Relaxed surfaces of LiEuCu2As2 (P-3m1)

Miller indices refer to the conventional cell with roughly a = 4.2 Å, c = 7.0 Å. A slab's termination, or an adsorbate's site, needn't be the most stable one. Unless it was free, the lattice is the bulk crystal's, which may come from another functional.

A (0001) slab with Li2 beyond the crystal's formula (8 As, 8 Cu, 4 Eu and 6 Li atoms), relaxed in r2SCAN:
26
Lattice="4.1388 0 0 0 7.178 0 0 0 29.3355" pbc="T T F"
Li 2.069 3.587 7.899
Li 0 7.176 7.899
Cu 0 2.392 9.047
Cu 2.069 5.981 9.047
As 2.069 1.195 9.067
As 0 4.784 9.067
Eu 0 0 11.239
Eu 2.069 3.589 11.239
As 0 2.395 13.075
As 2.069 5.984 13.075
Cu 2.069 1.197 13.608
Cu 0 4.786 13.608
Li 2.069 3.586 14.668
Li 0 7.175 14.668
Cu 0 2.385 15.728
Cu 2.069 5.974 15.728
As 2.069 1.188 16.26
As 0 4.777 16.26
Eu 2.069 3.583 18.097
Eu 0 7.172 18.097
Cu 2.069 1.191 20.288
As 0 2.388 20.268
Cu 0 4.78 20.288
As 2.069 5.977 20.268
Li 2.069 3.584 21.436
Li 0 7.173 21.436

A (0001) slab with Li2 beyond the crystal's formula (16 As, 16 Cu, 8 Eu and 10 Li atoms), relaxed in r2SCAN:
50
Lattice="7.178 0 0 0 8.2775 0 0 0 29.3355" pbc="T T F"
Li 0.035 0 7.893
Li 3.563 2.086 7.896
Li 3.563 6.192 7.896
Cu 5.989 2.09 9.041
Cu 5.989 6.188 9.041
Cu 2.398 0 9.119
As 4.795 0 9.062
As 1.199 2.059 9.143
Cu 2.371 4.139 9.094
As 4.761 4.139 9.129
As 1.199 6.219 9.143
Eu 0.001 0 11.225
Eu 3.588 2.075 11.227
Eu 7.169 4.139 11.159
Eu 3.588 6.203 11.227
As 2.396 0 13.097
As 5.984 2.074 13.083
As 2.383 4.139 13.089
As 5.984 6.204 13.083
Cu 4.79 0 13.62
Cu 1.193 2.068 13.624
Cu 4.78 4.139 13.617
Cu 1.193 6.209 13.624
Li -0.001 0 14.682
Li 3.586 2.069 14.668
Li 7.172 4.139 14.653
Li 3.586 6.208 14.668
Cu 2.391 0 15.719
Cu 5.978 2.071 15.712
Cu 2.381 4.139 15.715
Cu 5.978 6.207 15.712
As 4.788 0 16.247
As 4.776 4.139 16.239
As 1.187 2.065 16.252
As 1.187 6.212 16.252
Eu 3.583 2.064 18.109
Eu 7.171 4.139 18.11
Eu 3.583 6.214 18.109
Eu 0.003 0 18.177
As 2.411 0 20.207
Cu 4.8 0 20.242
As 5.973 2.08 20.193
Cu 4.773 4.139 20.216
As 5.973 6.197 20.193
Cu 1.182 2.049 20.294
As 2.377 4.139 20.273
Cu 1.182 6.228 20.294
Li 3.608 2.053 21.439
Li 7.137 4.139 21.442
Li 3.608 6.225 21.439

A (0001) slab (8 As, 8 Cu, 4 Eu and 4 Li atoms), relaxed in r2SCAN:
24
Lattice="4.1388 0 0 0 7.178 0 0 0 29.3355" pbc="T T F"
Li 0 7.124 7.867
Cu 0 2.414 9.01
As 2.069 1.181 9.106
Cu 2.069 5.967 9.143
As 0 4.799 9.218
Eu 2.069 3.575 11.148
Eu 0 0.007 11.213
As 0 2.397 13.093
As 2.069 5.976 13.103
Cu 2.069 1.195 13.626
Cu 0 4.781 13.629
Li 2.069 3.586 14.668
Li 0 7.175 14.668
Cu 0 2.39 15.706
Cu 2.069 5.976 15.71
As 2.069 1.195 16.233
As 0 4.774 16.243
Eu 0 7.164 18.123
Eu 2.069 3.597 18.187
As 0 2.373 20.118
Cu 2.069 1.205 20.193
As 2.069 5.99 20.229
Cu 0 4.757 20.326
Li 0 0.047 21.468

A (0001) slab with As2EuLi5 beyond the crystal's formula (16 As, 14 Cu, 8 Eu and 12 Li atoms, net moment 0.1 μB), relaxed in r2SCAN:
50
Lattice="7.178 0 0 0 8.2775 0 0 0 29.3355" pbc="T T F"
Li 3.587 2.069 7.946
Li 7.077 4.315 7.987
Li 3.741 6.208 8.009
Li 7.077 8.101 7.987
Cu 2.39 0.007 9.061
As 4.768 0.025 9.147
As 1.172 2.069 9.085
Cu 5.974 2.069 9.062
Cu 2.39 4.132 9.061
As 4.768 4.114 9.147
As 1.238 6.208 9.15
Eu 3.574 2.069 11.224
Eu 7.163 4.164 11.206
Eu 3.62 6.208 11.208
Eu 7.163 8.253 11.206
As 5.983 2.069 13.08
As 2.391 4.141 13.082
As 5.982 6.208 13.085
As 2.391 8.275 13.082
Cu 4.784 0.003 13.629
Cu 1.192 2.069 13.62
Cu 4.784 4.136 13.629
Cu 1.196 6.208 13.619
Li 7.175 0 14.668
Li 3.586 2.069 14.668
Li 7.175 4.139 14.668
Li 3.586 6.208 14.668
Cu 2.387 0.003 15.707
Cu 5.979 2.069 15.715
Cu 2.387 4.136 15.707
Cu 5.975 6.208 15.716
As 1.188 2.069 16.256
As 4.78 4.141 16.254
As 1.19 6.208 16.25
As 4.78 8.275 16.254
Eu 3.597 2.069 18.112
Eu 0.008 4.164 18.129
Eu 3.551 6.208 18.128
Eu 0.008 8.253 18.129
As 2.404 0.025 20.188
As 2.404 4.114 20.188
As 5.933 6.208 20.186
Cu 4.781 0.007 20.274
Cu 1.197 2.069 20.274
As 5.999 2.069 20.25
Cu 4.781 4.132 20.274
Li 0.094 4.315 21.348
Li 3.431 6.208 21.326
Li 0.094 8.101 21.348
Li 3.585 2.069 21.389

A (0001) slab with As4Cu4Li2 beyond the crystal's formula (8 As, 8 Cu, 2 Eu and 4 Li atoms), relaxed in r2SCAN:
22
Lattice="4.1388 0 0 0 7.178 0 0 0 25.5564" pbc="T T F"
As 0 2.389 7.889
As 2.069 5.978 7.889
Cu 2.069 1.191 8.223
Cu 0 4.78 8.223
Li 2.069 3.585 9.174
Li 0 7.174 9.174
Cu 0 2.389 10.423
Cu 2.069 5.978 10.423
As 2.069 1.192 10.89
As 0 4.781 10.89
Eu 2.069 3.584 12.778
Eu 0 7.173 12.778
As 0 2.387 14.666
As 2.069 5.976 14.666
Cu 2.069 1.19 15.133
Cu 0 4.779 15.133
Li 2.069 3.584 16.383
Li 0 7.173 16.383
Cu 0 2.388 17.334
Cu 2.069 5.977 17.334
As 2.069 1.19 17.667
As 0 4.779 17.667

A (0001) slab (8 As, 8 Cu, 4 Eu and 4 Li atoms), relaxed in RPBE:
24
Lattice="4.2187 0 0 0 7.3173 0 0 0 29.5403" pbc="T T F"
Li 0 7.268 7.905
Cu 0 2.47 8.998
As 2.109 1.211 9.118
As 0 4.899 9.233
Cu 2.109 6.089 9.15
Eu 2.109 3.649 11.186
Eu 0 0.013 11.26
As 0 2.45 13.162
As 2.109 6.097 13.166
Cu 2.109 1.221 13.71
Cu 0 4.884 13.705
Li 2.109 3.663 14.756
Li 0 7.315 14.784
Cu 0 2.44 15.831
Cu 2.109 6.094 15.836
As 2.109 1.211 16.379
As 0 4.881 16.374
Eu 2.109 3.648 18.281
Eu 0 0.012 18.354
As 2.109 6.078 20.307
As 0 2.449 20.423
Cu 0 4.888 20.391
Cu 2.109 1.19 20.542
Li 2.109 3.71 21.637

A (0001) slab with H added as an adsorbate (16 As, 16 Cu, 8 Eu, 1 H and 8 Li atoms), relaxed in RPBE with the first 26 atoms held:
49
Lattice="-8.4373 0 0 -4.2187 -7.3173 0 0 0 29.5403" pbc="T T F"
Li -8.437 -0.049 6.655
Li -4.219 -0.049 6.655
Cu -8.437 -4.847 7.748
Cu -4.219 -4.847 7.748
As -10.547 -6.107 7.868
As -6.328 -6.107 7.868
Cu -6.328 -1.228 7.9
Cu -2.109 -1.228 7.9
As -8.437 -2.418 7.983
As -4.219 -2.418 7.983
Eu -10.547 -3.668 9.936
Eu -6.328 -3.668 9.936
Eu -8.437 -7.304 10.01
Eu -4.219 -7.304 10.01
As -8.437 -4.868 11.912
As -4.219 -4.868 11.912
As -6.328 -1.22 11.916
As -2.109 -1.22 11.916
Cu -10.547 -6.096 12.46
Cu -6.328 -6.096 12.46
Cu -8.437 -2.433 12.455
Cu -4.219 -2.433 12.455
Li -6.328 -3.654 13.506
Li -2.109 -3.654 13.506
Li -8.437 -0.002 13.534
Li -4.219 -0.002 13.534
Cu -8.432 -4.874 14.565
Cu -4.224 -4.874 14.565
Cu -6.328 -1.229 14.566
Cu -2.109 -1.222 14.633
As -10.547 -6.107 15.127
As -6.328 -6.11 15.163
As -8.442 -2.432 15.16
As -4.214 -2.432 15.16
Eu -10.547 -3.725 17.004
Eu -6.328 -3.665 16.98
Eu -12.605 -7.283 17.068
Eu -8.488 -7.283 17.068
As -6.328 -1.259 19.043
As -8.451 -4.873 19.146
As -4.205 -4.873 19.146
Cu -8.429 -2.45 19.072
Cu -4.227 -2.45 19.072
Cu -10.547 -6.161 19.249
Cu -6.328 -6.035 19.158
As -2.109 -1.201 19.163
Li -10.547 -3.732 20.334
Li -6.328 -3.609 20.338
H -2.109 -1.063 20.699

A (0001) slab with H added as an adsorbate (16 As, 16 Cu, 8 Eu, 1 H and 8 Li atoms), relaxed in RPBE with the first 26 atoms held:
49
Lattice="-8.4373 0 0 -4.2187 -7.3173 0 0 0 29.5403" pbc="T T F"
Li -8.437 -0.049 6.655
Li -4.219 -0.049 6.655
Cu -8.437 -4.847 7.748
Cu -4.219 -4.847 7.748
As -10.547 -6.107 7.868
As -6.328 -6.107 7.868
Cu -6.328 -1.228 7.9
Cu -2.109 -1.228 7.9
As -8.437 -2.418 7.983
As -4.219 -2.418 7.983
Eu -10.547 -3.668 9.936
Eu -6.328 -3.668 9.936
Eu -8.437 -7.304 10.01
Eu -4.219 -7.304 10.01
As -8.437 -4.868 11.912
As -4.219 -4.868 11.912
As -6.328 -1.22 11.916
As -2.109 -1.22 11.916
Cu -10.547 -6.096 12.46
Cu -6.328 -6.096 12.46
Cu -8.437 -2.433 12.455
Cu -4.219 -2.433 12.455
Li -6.328 -3.654 13.506
Li -2.109 -3.654 13.506
Li -8.437 -0.002 13.534
Li -4.219 -0.002 13.534
Cu -8.443 -4.872 14.569
Cu -4.213 -4.872 14.569
Cu -6.328 -1.224 14.611
Cu -2.109 -1.227 14.577
As -10.547 -6.107 15.15
As -6.328 -6.105 15.128
As -8.434 -2.433 15.161
As -4.222 -2.433 15.161
Eu -10.547 -3.672 17.01
Eu -6.328 -3.721 16.999
Eu -8.405 -7.286 17.064
Eu -4.251 -7.286 17.064
As -2.109 -1.242 19.048
Cu -8.447 -2.434 19.146
Cu -4.209 -2.434 19.146
As -6.328 -1.228 19.111
As -8.427 -4.864 19.16
As -4.229 -4.864 19.16
Cu -6.328 -6.145 19.264
Cu -10.547 -6.037 19.298
Li -6.328 -3.702 20.366
Li -2.109 -3.587 20.374
H -6.328 -0.299 20.405

A (0001) slab with CO added as an adsorbate (16 As, 1 C, 16 Cu, 8 Eu, 8 Li and 1 O atoms), relaxed in RPBE with the first 26 atoms held:
50
Lattice="-8.4373 0 0 -4.2187 -7.3173 0 0 0 29.5403" pbc="T T F"
Li -8.437 -0.049 6.655
Li -4.219 -0.049 6.655
Cu -8.437 -4.847 7.748
Cu -4.219 -4.847 7.748
As -10.547 -6.107 7.868
As -6.328 -6.107 7.868
Cu -6.328 -1.228 7.9
Cu -2.109 -1.228 7.9
As -8.437 -2.418 7.983
As -4.219 -2.418 7.983
Eu -10.547 -3.668 9.936
Eu -6.328 -3.668 9.936
Eu -8.437 -7.304 10.01
Eu -4.219 -7.304 10.01
As -8.437 -4.868 11.912
As -4.219 -4.868 11.912
As -6.328 -1.22 11.916
As -2.109 -1.22 11.916
Cu -10.547 -6.096 12.46
Cu -6.328 -6.096 12.46
Cu -8.437 -2.433 12.455
Cu -4.219 -2.433 12.455
Li -6.328 -3.654 13.506
Li -2.109 -3.654 13.506
Li -8.437 -0.002 13.534
Li -4.219 -0.002 13.534
Cu -8.438 -4.877 14.571
Cu -4.218 -4.877 14.571
Cu -6.328 -1.224 14.591
Cu -2.109 -1.226 14.58
As -10.547 -6.11 15.133
As -6.328 -6.107 15.13
As -8.434 -2.434 15.131
As -4.222 -2.434 15.131
Eu -10.547 -3.673 17.005
Eu -6.328 -3.697 17.043
Eu -8.416 -7.286 17.116
Eu -4.24 -7.286 17.116
As -2.11 -1.254 18.98
As -6.328 -1.236 19.02
As -8.438 -4.865 19.095
As -4.218 -4.864 19.096
Cu -8.435 -2.429 19.137
Cu -4.222 -2.429 19.137
Cu -10.547 -6.122 19.272
Cu -6.327 -6.186 19.773
Li -2.11 -3.626 20.333
Li -6.328 -3.577 20.381
C -6.333 -6.46 21.625
O -6.341 -6.768 22.738
